Relaxed point defects in Ca3AuN (Pm-3m)

Each is one defect in a periodic cell, named by the atoms that it adds and removes. Nearby atoms may have rearranged, and its site needn't be the most stable one. Unless it was free, the lattice is the bulk crystal's, which may come from another functional.

One N vacancy (Au10Ca30N9), relaxed in r2SCAN:
49
Lattice="-4.8054 0 -9.6108 4.8054 -9.6108 0 -9.6108 -9.6108 -4.8054" pbc="T T T"
Au -9.56 -19.165 -14.365
Ca -7.191 -14.266 -12.016
Ca -9.611 -12.013 -12.013
N -7.203 -11.991 -12.019
Ca -12.031 -9.761 -12.011
Ca -9.462 -7.212 -11.997
Au -9.55 -14.469 -9.674
Au -4.856 -14.472 -9.662
Au -9.665 -9.561 -9.661
Ca -7.206 -11.987 -9.603
Ca -2.403 -12.013 -9.611
Au -4.805 -9.61 -9.612
Ca -7.182 -7.215 -9.603
Ca -2.429 -7.201 -9.618
Au -4.806 -4.806 -9.61
Ca -7.22 -16.824 -9.47
Ca -4.805 -16.819 -7.208
Ca -7.212 -14.404 -7.197
Ca -2.418 -14.404 -7.236
Ca -9.604 -12.004 -7.207
N -7.208 -12.013 -7.208
Ca -4.812 -12.023 -7.209
N -2.414 -12.012 -7.209
Ca -7.204 -9.623 -7.219
Ca -2.439 -9.621 -7.22
N -7.21 -7.208 -7.222
Ca -4.806 -7.202 -7.226
N -2.425 -7.207 -7.208
Ca -0.148 -7.204 -7.224
Ca -2.435 -4.802 -7.204
Ca -4.828 -2.425 -7.2
N -2.408 -2.425 -7.202
Au 0.054 -9.557 -4.866
Ca -7.196 -7.203 -4.947
Au -4.751 -14.466 -4.755
Ca -7.21 -12.04 -4.813
Ca -2.41 -11.983 -4.821
Ca -2.403 -7.208 -4.805
Ca -2.396 -2.433 -4.79
Au -4.866 -9.558 -4.743
Au -4.859 -4.859 -4.745
Ca 0.023 -11.991 -2.41
Ca -2.37 -9.614 -2.406
Ca 2.418 -9.623 -2.375
N -2.38 -7.209 -2.403
Ca 0 -7.214 -2.384
N 2.405 -7.208 -2.389
Ca -2.367 -4.795 -2.39
N -2.392 -2.404 -2.402
